Relaxed structures from a DFT study of the etch step (*Si)SiH3 + HF(g) + H2O(g) → *SiH + H2O(g) + SiH3F(g) (HF breaking the last Si-Si back bond, with H2O as the proton's relay) on Si(111), with one H on each top Si atom

They can include metastable forms, forms that only their symmetry keeps from distorting, and reference structures, such as a clean host or a free molecule. Many lattices were held, and may come from another functional. Learned potentials proposed many of the starting structures, and made any amorphous part.

A slab (1 F, 23 H, 1 O and 55 Si atoms), relaxed in r2SCAN+rVV10 with the first 27 atoms held:
80
Lattice="11.531 0 0 -5.7655 9.9861 0 0 0 27.5" pbc="T T F"
H 1.922 1.11 6
H 5.765 1.11 6
H 9.609 1.11 6
H 0 4.438 6
H 3.844 4.438 6
H 7.687 4.438 6
H -1.922 7.767 6
H 1.922 7.767 6
H 5.766 7.767 6
Si 1.922 1.11 7.496
Si 5.765 1.11 7.496
Si 9.609 1.11 7.496
Si 0 4.438 7.496
Si 3.844 4.438 7.496
Si 7.687 4.438 7.496
Si -1.922 7.767 7.496
Si 1.922 7.767 7.496
Si 5.766 7.767 7.496
Si 0 0 8.28
Si 3.844 0 8.28
Si 7.687 0 8.28
Si -1.922 3.329 8.28
Si 1.922 3.329 8.28
Si 5.766 3.329 8.28
Si -3.844 6.657 8.28
Si 0 6.657 8.28
Si 3.844 6.657 8.28
Si 0 0.001 10.626
Si 3.844 0.002 10.627
Si 7.687 0.004 10.622
Si 1.923 3.328 10.629
Si 5.765 3.333 10.631
Si 9.607 3.327 10.629
Si 0.003 6.654 10.626
Si 3.848 6.655 10.629
Si 7.686 6.654 10.63
Si 0.001 2.22 11.414
Si 3.845 2.219 11.417
Si 7.684 2.219 11.416
Si -1.921 5.546 11.409
Si 1.926 5.546 11.415
Si 5.768 5.549 11.433
Si -3.842 8.875 11.409
Si 0.003 8.876 11.398
Si 3.841 8.878 11.399
Si 0.012 8.88 13.742
Si 3.839 8.881 13.74
Si -0.004 2.22 13.767
Si 3.848 2.23 13.769
Si 7.684 2.222 13.767
Si -1.922 5.532 13.758
Si 1.934 5.541 13.766
Si 5.767 5.545 13.791
Si -3.847 8.873 13.761
Si 1.924 1.109 14.515
Si 5.764 1.103 14.525
Si 9.604 1.106 14.519
Si 0.006 4.44 14.527
Si 7.693 4.434 14.549
Si -1.907 7.761 14.483
Si 1.928 7.765 14.515
Si 5.751 7.777 14.516
Si 3.848 4.44 14.571
H 1.92 1.091 16.015
H 5.751 1.069 16.021
H 9.606 1.09 16.014
H -0.007 4.443 16.022
H 7.726 4.415 16.038
H -1.848 7.765 15.985
H 1.927 7.784 16.01
H 5.707 7.841 16.005
Si 3.775 4.386 16.914
H 2.564 3.612 17.297
H -2.98 8.311 17.315
H 4.969 3.694 17.453
H 3.665 5.756 17.464
H -4.27 9.097 17.556
F 6.589 6.104 17.696
H 7.015 6.952 17.814
O -3.743 8.369 17.907

A slab (1 F, 23 H, 1 O and 55 Si atoms), relaxed in r2SCAN+rVV10 with the first 27 atoms held:
80
Lattice="11.531 0 0 -5.7655 9.9861 0 0 0 27.5" pbc="T T F"
H 1.922 1.11 6
H 5.765 1.11 6
H 9.609 1.11 6
H 0 4.438 6
H 3.844 4.438 6
H 7.687 4.438 6
H -1.922 7.767 6
H 1.922 7.767 6
H 5.766 7.767 6
Si 1.922 1.11 7.496
Si 5.765 1.11 7.496
Si 9.609 1.11 7.496
Si 0 4.438 7.496
Si 3.844 4.438 7.496
Si 7.687 4.438 7.496
Si -1.922 7.767 7.496
Si 1.922 7.767 7.496
Si 5.766 7.767 7.496
Si 0 0 8.28
Si 3.844 0 8.28
Si 7.687 0 8.28
Si -1.922 3.329 8.28
Si 1.922 3.329 8.28
Si 5.766 3.329 8.28
Si -3.844 6.657 8.28
Si 0 6.657 8.28
Si 3.844 6.657 8.28
Si -0.001 0.002 10.626
Si 3.846 0.014 10.63
Si -1.921 3.325 10.628
Si 1.93 3.334 10.631
Si 5.755 3.326 10.627
Si 3.836 6.65 10.628
Si -3.844 6.656 10.624
Si 0.014 6.653 10.631
Si 1.917 9.983 10.627
Si 0.007 2.221 11.41
Si 3.841 2.225 11.448
Si 7.683 2.218 11.404
Si -1.917 5.549 11.397
Si 1.926 5.542 11.448
Si 5.766 5.547 11.402
Si -3.839 8.877 11.398
Si -0.006 8.874 11.411
Si 3.843 8.873 11.402
Si -1.902 5.546 13.747
Si 5.662 5.489 13.746
Si -3.829 8.89 13.747
Si 0.008 2.217 13.76
Si 7.674 2.191 13.755
Si 3.843 2.318 13.806
Si 2.01 5.498 13.807
Si 0.004 8.88 13.761
Si 3.818 8.879 13.752
Si 7.667 4.443 14.413
Si 5.763 7.746 14.415
Si 1.943 1.122 14.516
Si 5.732 1.117 14.523
Si 9.615 1.112 14.517
Si 0.025 4.44 14.513
Si 1.915 7.739 14.517
Si -1.919 7.763 14.511
Si 3.857 4.443 14.848
H 7.692 4.399 15.948
H 5.739 7.781 15.95
H 1.902 1.073 16.012
H 5.779 1.106 16.02
H 9.608 1.105 16.014
H -0.047 4.415 16.011
H -1.936 7.753 16.01
H 1.933 7.803 16.013
H 6.694 5.137 16.656
H 5.9 6.546 16.658
O 6.117 5.739 17.236
H 2.239 3.18 17.342
H 1.953 5.638 17.272
H 5.256 5.261 17.44
Si 2.452 4.47 18.013
F 4.05 4.684 18.329
H 1.881 4.441 19.381

A slab (1 F, 23 H, 1 O and 55 Si atoms), relaxed in r2SCAN+rVV10 with the first 27 atoms held:
80
Lattice="11.531 0 0 -5.7655 9.9861 0 0 0 27.5" pbc="T T F"
H 1.922 1.11 6
H 5.765 1.11 6
H 9.609 1.11 6
H 0 4.438 6
H 3.844 4.438 6
H 7.687 4.438 6
H -1.922 7.767 6
H 1.922 7.767 6
H 5.766 7.767 6
Si 1.922 1.11 7.496
Si 5.765 1.11 7.496
Si 9.609 1.11 7.496
Si 0 4.438 7.496
Si 3.844 4.438 7.496
Si 7.687 4.438 7.496
Si -1.922 7.767 7.496
Si 1.922 7.767 7.496
Si 5.766 7.767 7.496
Si 0 0 8.28
Si 3.844 0 8.28
Si 7.687 0 8.28
Si -1.922 3.329 8.28
Si 1.922 3.329 8.28
Si 5.766 3.329 8.28
Si -3.844 6.657 8.28
Si 0 6.657 8.28
Si 3.844 6.657 8.28
Si 0.001 0.001 10.625
Si 3.845 -0.001 10.625
Si 7.688 0.001 10.626
Si -1.922 3.328 10.627
Si 1.923 3.33 10.63
Si 5.766 3.332 10.63
Si 0.003 6.657 10.629
Si 3.846 6.654 10.631
Si 7.684 6.656 10.626
Si 0.001 2.219 11.413
Si 3.846 2.218 11.409
Si 7.688 2.219 11.412
Si -1.922 5.549 11.405
Si 1.924 5.547 11.425
Si 5.768 5.548 11.429
Si -3.842 8.875 11.404
Si 0.002 8.877 11.411
Si 3.845 8.876 11.407
Si -3.843 8.873 13.75
Si 0.001 2.216 13.765
Si 3.847 2.215 13.757
Si 7.69 2.223 13.761
Si -1.928 5.549 13.75
Si 1.927 5.546 13.782
Si 5.775 5.548 13.787
Si 0.002 8.878 13.761
Si 3.849 8.877 13.753
Si 1.926 1.102 14.515
Si 5.77 1.11 14.522
Si 9.609 1.107 14.519
Si -0.01 4.44 14.515
Si 3.854 4.429 14.526
Si 7.698 4.435 14.54
Si -1.921 7.766 14.516
Si 1.928 7.774 14.522
Si 5.769 7.775 14.526
H 1.929 1.078 16.01
H 5.766 1.11 16.018
H 9.608 1.099 16.015
H -0.059 4.44 16.012
H 3.867 4.398 16.017
H 7.727 4.424 16.03
H -1.928 7.764 16.012
H 1.932 7.803 16.017
H 5.77 7.823 16.018
H 1.863 3.207 17.405
H 1.906 5.654 17.381
O 5.779 5.518 17.67
Si 1.958 4.437 18.213
H 5.079 5.114 18.198
H 6.029 6.304 18.165
F 3.387 4.421 18.962
H 0.92 4.465 19.266

A slab (1 F, 23 H, 1 O and 55 Si atoms), relaxed in r2SCAN+rVV10 with the first 27 atoms held:
80
Lattice="11.531 0 0 -5.7655 9.9861 0 0 0 27.5" pbc="T T F"
H 1.922 1.11 6
H 5.765 1.11 6
H 9.609 1.11 6
H 0 4.438 6
H 3.844 4.438 6
H 7.687 4.438 6
H -1.922 7.767 6
H 1.922 7.767 6
H 5.766 7.767 6
Si 1.922 1.11 7.496
Si 5.765 1.11 7.496
Si 9.609 1.11 7.496
Si 0 4.438 7.496
Si 3.844 4.438 7.496
Si 7.687 4.438 7.496
Si -1.922 7.767 7.496
Si 1.922 7.767 7.496
Si 5.766 7.767 7.496
Si 0 0 8.28
Si 3.844 0 8.28
Si 7.687 0 8.28
Si -1.922 3.329 8.28
Si 1.922 3.329 8.28
Si 5.766 3.329 8.28
Si -3.844 6.657 8.28
Si 0 6.657 8.28
Si 3.844 6.657 8.28
Si 3.842 0.003 10.629
Si 7.688 0 10.628
Si 11.529 0.001 10.627
Si -1.919 3.328 10.623
Si 1.925 3.328 10.63
Si 5.763 3.328 10.629
Si 0.002 6.657 10.628
Si 3.845 6.656 10.629
Si 7.685 6.656 10.627
Si 0.001 2.22 11.413
Si 3.844 2.218 11.426
Si 7.69 2.222 11.403
Si -1.921 5.546 11.403
Si 1.924 5.547 11.416
Si 5.766 5.546 11.418
Si -3.845 8.876 11.409
Si -0.002 8.877 11.411
Si 3.844 8.875 11.415
Si 7.696 2.223 13.746
Si -1.92 5.538 13.749
Si 0.005 2.215 13.762
Si 3.84 2.221 13.781
Si 1.93 5.538 13.768
Si 5.758 5.54 13.769
Si -3.855 8.883 13.758
Si 0.001 8.884 13.763
Si 3.846 8.876 13.767
Si 1.92 1.108 14.543
Si 5.779 1.121 14.515
Si 9.611 1.112 14.52
Si 0.001 4.434 14.523
Si 7.689 4.437 14.521
Si -1.929 7.761 14.49
Si 1.921 7.763 14.517
Si 5.766 7.761 14.528
Si 3.844 4.433 14.566
H 1.892 1.095 16.032
H 5.834 1.137 16.006
H 9.599 1.115 16.016
H -0.015 4.441 16.018
H 7.711 4.433 16.015
H -1.956 7.725 15.991
H 1.909 7.777 16.017
H 5.776 7.772 16.022
Si 3.822 4.477 16.909
H 3.747 5.901 17.331
H -0.782 8.432 17.283
H 2.632 3.758 17.42
H 5.068 3.881 17.446
H 0.492 9.231 17.573
H 4.448 0.426 17.849
F 3.889 1.195 17.76
O -0.402 9.075 17.898

A slab (1 F, 23 H, 1 O and 55 Si atoms), relaxed in r2SCAN+rVV10 with the first 27 atoms held:
80
Lattice="11.531 0 0 -5.7655 9.9861 0 0 0 27.5" pbc="T T F"
H 1.922 1.11 6
H 5.765 1.11 6
H 9.609 1.11 6
H 0 4.438 6
H 3.844 4.438 6
H 7.687 4.438 6
H -1.922 7.767 6
H 1.922 7.767 6
H 5.766 7.767 6
Si 1.922 1.11 7.496
Si 5.765 1.11 7.496
Si 9.609 1.11 7.496
Si 0 4.438 7.496
Si 3.844 4.438 7.496
Si 7.687 4.438 7.496
Si -1.922 7.767 7.496
Si 1.922 7.767 7.496
Si 5.766 7.767 7.496
Si 0 0 8.28
Si 3.844 0 8.28
Si 7.687 0 8.28
Si -1.922 3.329 8.28
Si 1.922 3.329 8.28
Si 5.766 3.329 8.28
Si -3.844 6.657 8.28
Si 0 6.657 8.28
Si 3.844 6.657 8.28
Si -1.921 3.331 10.628
Si 1.922 3.328 10.628
Si 5.766 3.332 10.628
Si -3.842 6.659 10.63
Si -0.003 6.656 10.628
Si 3.846 6.656 10.629
Si -5.762 9.985 10.628
Si -1.923 9.984 10.628
Si 1.922 9.984 10.622
Si 0.001 2.218 11.413
Si 3.845 2.217 11.41
Si 7.688 2.216 11.401
Si -1.924 5.548 11.422
Si 1.922 5.548 11.41
Si 5.769 5.55 11.421
Si -3.842 8.876 11.424
Si 0.002 8.877 11.406
Si 3.844 8.877 11.407
Si 7.689 2.216 13.745
Si 0.003 2.218 13.763
Si 3.844 2.216 13.76
Si -1.923 5.553 13.776
Si 1.919 5.551 13.76
Si 5.771 5.556 13.775
Si -3.841 8.871 13.779
Si -0.003 8.873 13.751
Si 3.847 8.874 13.753
Si 1.924 1.108 14.528
Si 5.772 1.105 14.513
Si 9.609 1.107 14.514
Si 0 4.436 14.525
Si 3.844 4.44 14.515
Si 7.69 4.426 14.52
Si -1.914 7.771 14.543
Si 1.923 7.772 14.517
Si 5.761 7.776 14.543
H 1.927 1.118 16.024
H 5.782 1.1 16.009
H 9.598 1.111 16.01
H 0.004 4.435 16.02
H 7.691 4.365 16.012
H -1.872 7.793 16.032
H 1.921 7.772 16.013
H 5.723 7.803 16.031
Si 3.842 4.449 16.852
H 4.895 3.509 17.35
H 2.549 3.99 17.418
H 4.165 5.793 17.397
F -3.826 6.711 17.363
H 7.492 5.951 17.901
H 6.316 4.243 18.358
H 7.796 3.957 18.632
O 7.115 4.63 18.743

A slab (1 F, 23 H, 1 O and 55 Si atoms), relaxed in r2SCAN+rVV10 with the first 27 atoms held:
80
Lattice="11.531 0 0 -5.7655 9.9861 0 0 0 27.5" pbc="T T F"
H 1.922 1.11 6
H 5.765 1.11 6
H 9.609 1.11 6
H 0 4.438 6
H 3.844 4.438 6
H 7.687 4.438 6
H -1.922 7.767 6
H 1.922 7.767 6
H 5.766 7.767 6
Si 1.922 1.11 7.496
Si 5.765 1.11 7.496
Si 9.609 1.11 7.496
Si 0 4.438 7.496
Si 3.844 4.438 7.496
Si 7.687 4.438 7.496
Si -1.922 7.767 7.496
Si 1.922 7.767 7.496
Si 5.766 7.767 7.496
Si 0 0 8.28
Si 3.844 0 8.28
Si 7.687 0 8.28
Si -1.922 3.329 8.28
Si 1.922 3.329 8.28
Si 5.766 3.329 8.28
Si -3.844 6.657 8.28
Si 0 6.657 8.28
Si 3.844 6.657 8.28
Si -0.002 0.001 10.627
Si 3.843 0.003 10.628
Si 7.688 0 10.628
Si -1.918 3.328 10.625
Si 1.923 3.329 10.629
Si 5.764 3.33 10.628
Si 0.002 6.658 10.628
Si 3.844 6.656 10.629
Si 7.686 6.657 10.627
Si 0.002 2.219 11.415
Si 3.844 2.22 11.419
Si 7.69 2.222 11.405
Si -1.922 5.547 11.406
Si 1.923 5.548 11.417
Si 5.766 5.548 11.416
Si -3.843 8.877 11.408
Si -0.001 8.878 11.412
Si 3.844 8.875 11.414
Si 0.003 2.219 13.766
Si 3.834 2.23 13.771
Si 7.7 2.227 13.751
Si -1.919 5.538 13.754
Si 1.929 5.542 13.767
Si 5.758 5.544 13.766
Si -3.851 8.882 13.756
Si 0.006 8.876 13.765
Si 3.845 8.877 13.765
Si 1.921 1.108 14.536
Si 5.773 1.121 14.494
Si 9.612 1.109 14.525
Si 0.003 4.437 14.529
Si 7.687 4.442 14.524
Si -1.927 7.761 14.496
Si 1.926 7.763 14.529
Si 5.767 7.764 14.525
Si 3.845 4.44 14.564
H 1.917 1.105 16.029
H 5.828 1.143 15.994
H 9.6 1.113 16.02
H -0.017 4.44 16.022
H 7.696 4.436 16.019
H -1.931 7.729 15.998
H 1.918 7.769 16.025
H 5.777 7.778 16.019
Si 3.832 4.483 16.91
H 4.997 0.184 17.309
H 4.265 5.837 17.343
H 4.789 3.478 17.437
H 2.462 4.217 17.403
H -1.771 9.026 17.475
O -1.407 9.795 17.932
H 3.253 0.933 18.263
F 2.617 1.631 18.393

A slab (1 F, 23 H, 1 O and 55 Si atoms), relaxed in r2SCAN+rVV10 with the first 27 atoms held:
80
Lattice="11.531 0 0 -5.7655 9.9861 0 0 0 27.5" pbc="T T F"
H 1.922 1.11 6
H 5.765 1.11 6
H 9.609 1.11 6
H 0 4.438 6
H 3.844 4.438 6
H 7.687 4.438 6
H -1.922 7.767 6
H 1.922 7.767 6
H 5.766 7.767 6
Si 1.922 1.11 7.496
Si 5.765 1.11 7.496
Si 9.609 1.11 7.496
Si 0 4.438 7.496
Si 3.844 4.438 7.496
Si 7.687 4.438 7.496
Si -1.922 7.767 7.496
Si 1.922 7.767 7.496
Si 5.766 7.767 7.496
Si 0 0 8.28
Si 3.844 0 8.28
Si 7.687 0 8.28
Si -1.922 3.329 8.28
Si 1.922 3.329 8.28
Si 5.766 3.329 8.28
Si -3.844 6.657 8.28
Si 0 6.657 8.28
Si 3.844 6.657 8.28
Si -0.001 0.001 10.627
Si 3.845 0.002 10.628
Si 7.685 0.001 10.627
Si 1.923 3.328 10.629
Si 5.766 3.329 10.629
Si 9.609 3.327 10.628
Si -3.843 6.657 10.627
Si 0.002 6.656 10.628
Si 3.844 6.657 10.628
Si 0.001 2.219 11.414
Si 3.845 2.219 11.416
Si 7.687 2.218 11.416
Si -1.92 5.547 11.409
Si 1.924 5.546 11.415
Si 5.768 5.55 11.413
Si -3.843 8.877 11.409
Si 0 8.875 11.412
Si 3.842 8.877 11.409
Si 0 2.219 13.765
Si 3.847 2.225 13.767
Si 7.687 2.217 13.767
Si -1.921 5.54 13.757
Si 1.93 5.543 13.765
Si 5.765 5.538 13.763
Si -3.842 8.883 13.76
Si 0.004 8.88 13.763
Si 3.835 8.883 13.758
Si 1.925 1.114 14.526
Si 5.766 1.109 14.534
Si 9.61 1.112 14.531
Si 0.004 4.439 14.525
Si 7.69 4.435 14.527
Si -1.92 7.762 14.506
Si 1.922 7.762 14.526
Si 5.761 7.768 14.499
Si 3.848 4.439 14.555
H 1.924 1.107 16.022
H 5.773 1.093 16.027
H 9.612 1.105 16.025
H -0.006 4.44 16.019
H 7.695 4.427 16.018
H -1.917 7.764 16.009
H 1.926 7.765 16.021
H 5.741 7.803 16.001
Si 3.895 4.428 16.9
H 4.752 3.32 17.378
H 2.514 4.259 17.419
H 4.431 5.727 17.386
H 6.794 7.061 17.428
H -3.215 6.905 17.467
O 7.515 6.714 17.97
H 7.3 5.144 18.32
F 7.16 4.217 18.484
